Relaxed structures from a DFT study of S at the Σ3 (111)[1-10] symmetric tilt grain boundary (coherent twin) in fcc Rh

They can include metastable forms and reference structures, such as a clean host or a free molecule. Learned potentials proposed many of the starting structures, and made any amorphous part.

A bicrystal and its third vector (Rh143S), relaxed in r2SCAN:
144
Lattice="8.0623 4.6548 0.0016 -8.0623 4.6548 0.0016 0 0.0093 26.3418" pbc="T T T"
Rh -0.676 1.161 -0.002
Rh -2.019 3.487 -0.001
Rh 0.665 3.488 0.002
Rh 3.354 3.489 0
Rh 6.043 3.489 0
Rh -6.052 5.814 0.001
Rh -3.364 5.815 0.003
Rh 2.011 5.816 0
Rh 4.699 5.813 0.001
Rh 0.669 8.143 0.002
Rh -3.364 2.713 2.198
Rh -0.676 2.712 2.201
Rh 2.011 2.711 2.199
Rh -7.395 5.039 2.202
Rh -4.707 5.039 2.197
Rh -2.021 5.039 2.197
Rh 0.668 5.039 2.201
Rh 3.355 5.039 2.201
Rh 6.042 5.039 2.201
Rh -3.364 7.366 2.198
Rh -0.677 7.366 2.199
Rh 2.011 7.366 2.201
Rh -2.02 1.936 4.383
Rh 0.668 1.937 4.383
Rh -6.053 4.262 4.385
Rh -3.364 4.264 4.385
Rh -0.675 4.262 4.387
Rh 2.01 4.263 4.385
Rh 4.698 4.265 4.387
Rh -4.707 6.59 4.387
Rh -2.02 6.59 4.385
Rh 0.666 6.592 4.385
Rh 3.355 6.59 4.385
Rh -0.676 8.918 4.387
Rh -0.677 1.161 6.578
Rh -4.709 3.489 6.577
Rh -2.019 3.489 6.578
Rh 0.671 3.486 6.591
Rh 3.356 3.488 6.577
Rh -6.051 5.813 6.58
Rh -3.364 5.814 6.584
Rh -0.677 5.813 6.579
Rh 2.011 5.816 6.58
Rh 4.698 5.82 6.59
Rh -2.022 8.142 6.578
Rh 0.664 8.141 6.591
Rh 0.67 0.389 8.779
Rh -3.364 2.706 8.767
Rh -0.68 2.712 8.778
Rh 2.006 2.715 8.77
Rh -4.706 5.039 8.781
Rh -2.022 5.039 8.781
Rh 0.664 5.044 8.779
Rh 3.351 5.036 8.777
Rh 6.045 5.036 8.777
Rh -3.364 7.365 8.776
Rh -0.672 7.37 8.77
Rh 2.014 7.367 8.778
Rh -2.024 1.934 10.961
Rh 0.668 1.942 10.967
Rh -6.039 4.266 10.965
Rh -3.364 4.258 10.97
Rh -0.689 4.266 10.967
Rh 2.007 4.267 10.961
Rh 4.698 4.258 10.951
Rh -4.705 6.581 10.953
Rh -2.023 6.581 10.951
Rh 0.667 6.596 10.969
Rh 3.358 6.589 10.963
Rh -0.673 8.922 10.962
Rh -0.677 1.172 13.169
Rh -4.718 3.481 13.154
Rh -2.011 3.481 13.156
Rh 0.679 3.511 13.167
Rh 3.342 3.492 13.156
Rh -6.061 5.797 13.156
Rh -0.667 5.797 13.154
Rh 2.011 5.827 13.17
Rh 4.698 5.834 13.166
Rh -2.008 8.146 13.157
Rh 0.655 8.165 13.167
S -3.364 6.265 13.532
Rh -3.364 4.251 15.347
Rh -2.022 1.947 15.37
Rh 3.333 1.946 15.391
Rh 0.667 1.951 15.371
Rh -6.047 4.265 15.36
Rh -0.681 4.265 15.361
Rh 2.001 4.283 15.383
Rh 4.698 4.297 15.386
Rh 7.396 4.283 15.382
Rh -1.999 6.6 15.391
Rh 0.667 6.605 15.373
Rh 3.356 6.602 15.372
Rh 0.672 0.404 17.561
Rh -3.364 2.726 17.57
Rh -0.679 2.728 17.561
Rh 1.999 2.739 17.586
Rh 4.698 2.731 17.579
Rh -4.708 5.058 17.561
Rh -2.02 5.058 17.561
Rh 0.662 5.059 17.561
Rh 3.352 5.053 17.562
Rh 6.045 5.053 17.562
Rh -0.665 7.393 17.586
Rh 2.013 7.383 17.561
Rh -0.676 1.18 19.759
Rh 2.011 1.178 19.761
Rh -4.707 3.507 19.757
Rh -2.021 3.507 19.759
Rh 0.661 3.509 19.766
Rh 3.355 3.507 19.763
Rh 6.042 3.507 19.763
Rh -3.364 5.832 19.761
Rh -0.677 5.833 19.761
Rh 2.01 5.835 19.761
Rh 4.698 5.838 19.753
Rh 0.673 8.164 19.766
Rh -2.02 1.954 21.955
Rh 0.668 1.954 21.958
Rh 3.355 1.955 21.957
Rh -6.053 4.28 21.951
Rh -3.364 4.282 21.955
Rh -0.674 4.28 21.953
Rh 2.011 4.282 21.959
Rh 4.698 4.284 21.953
Rh 7.385 4.282 21.959
Rh -2.02 6.61 21.957
Rh 0.666 6.609 21.959
Rh 3.355 6.609 21.957
Rh 0.668 0.402 24.143
Rh -3.364 2.73 24.143
Rh -0.676 2.73 24.143
Rh 2.012 2.73 24.144
Rh 4.698 2.729 24.145
Rh -4.708 5.057 24.142
Rh -2.02 5.057 24.142
Rh 0.667 5.057 24.143
Rh 3.355 5.058 24.142
Rh 6.042 5.058 24.142
Rh -0.677 7.385 24.144
Rh 2.011 7.385 24.143
Rh -4.708 3.496 26.339
Rh -0.676 5.824 26.341

A bicrystal and its third vector (Rh59S), relaxed in r2SCAN:
60
Lattice="4.0312 2.3274 0.0024 -5.3749 4.6548 0.0075 -0.0054 0.0363 26.3836" pbc="T T T"
Rh 2.018 1.168 0.003
Rh 0.674 0.392 2.194
Rh -0.671 2.719 2.202
Rh 2.016 2.719 2.203
Rh -2.015 5.046 2.204
Rh 0.673 5.047 2.202
Rh -2.016 1.941 4.384
Rh 0.672 1.942 4.386
Rh -3.36 4.271 4.387
Rh -0.674 4.27 4.384
Rh -2.017 6.597 4.396
Rh -0.672 1.165 6.574
Rh -2.011 3.492 6.586
Rh 0.671 3.5 6.588
Rh -3.364 5.819 6.602
Rh -0.674 5.824 6.578
Rh -0.678 2.717 8.772
Rh 2.018 2.717 8.779
Rh -4.696 5.049 8.785
Rh -2.017 5.048 8.781
Rh 0.668 5.04 8.77
Rh -2.021 1.934 10.955
Rh 0.671 1.94 10.955
Rh -3.359 4.267 10.975
Rh -0.686 4.273 10.962
Rh -2.006 6.593 10.96
Rh -0.688 1.148 13.148
Rh -2.002 3.513 13.163
Rh 0.651 3.525 13.17
Rh -0.688 5.821 13.152
S 1.995 1.552 13.622
Rh -2.031 2.018 15.414
Rh 0.639 2.013 15.433
Rh 3.379 1.991 15.422
Rh -3.371 4.312 15.356
Rh -0.687 4.319 15.398
Rh 0.671 0.472 17.624
Rh -0.698 2.792 17.623
Rh 2.008 2.79 17.617
Rh -2.025 5.116 17.6
Rh 0.655 5.113 17.601
Rh -0.68 1.239 19.8
Rh 2.01 1.242 19.811
Rh -2.032 3.571 19.805
Rh 0.66 3.571 19.797
Rh -0.683 5.895 19.798
Rh -2.026 2.014 21.997
Rh 0.662 2.018 21.996
Rh 3.347 2.015 21.997
Rh -3.369 4.341 21.994
Rh -0.683 4.343 21.996
Rh 0.661 0.463 24.183
Rh -0.68 2.791 24.185
Rh 2.006 2.791 24.185
Rh -2.026 5.118 24.186
Rh 0.663 5.119 24.185
Rh -0.677 1.204 26.382
Rh -2.022 3.532 26.384
Rh 0.667 3.529 26.385
Rh -0.676 5.858 26.383

A bicrystal and its third vector (Rh35S), relaxed in r2SCAN:
36
Lattice="4.0312 2.3274 0.0036 -4.0312 2.3274 0.0031 0.0019 0.0378 26.3869" pbc="T T T"
Rh 2.014 1.164 0
Rh 0.668 3.488 0.009
Rh -3.363 2.714 2.203
Rh -0.674 2.714 2.203
Rh 2.011 2.714 2.203
Rh -2.022 1.936 4.385
Rh 0.668 1.942 4.386
Rh -0.673 4.264 4.391
Rh -0.676 1.163 6.569
Rh -2.019 3.49 6.575
Rh 0.668 3.489 6.614
Rh -3.363 2.714 8.769
Rh -0.679 2.714 8.779
Rh 2.016 2.714 8.779
Rh 0.668 1.929 10.949
Rh -2.019 1.935 10.96
Rh -0.676 4.263 10.966
Rh -0.682 1.192 13.15
Rh 2.021 1.193 13.153
S 0.675 4.001 13.497
Rh -2.005 1.988 15.411
Rh 0.671 1.978 15.416
Rh 3.348 1.988 15.415
Rh 0.672 0.454 17.623
Rh -0.668 2.79 17.618
Rh 2.012 2.79 17.618
Rh -0.672 1.239 19.806
Rh 2.015 1.239 19.81
Rh 0.672 3.572 19.807
Rh -2.017 2.012 21.998
Rh 0.672 2.015 22.002
Rh 3.361 2.012 22.002
Rh 0.672 0.458 24.192
Rh -0.672 2.788 24.189
Rh 2.016 2.788 24.189
Rh -0.675 1.202 26.383
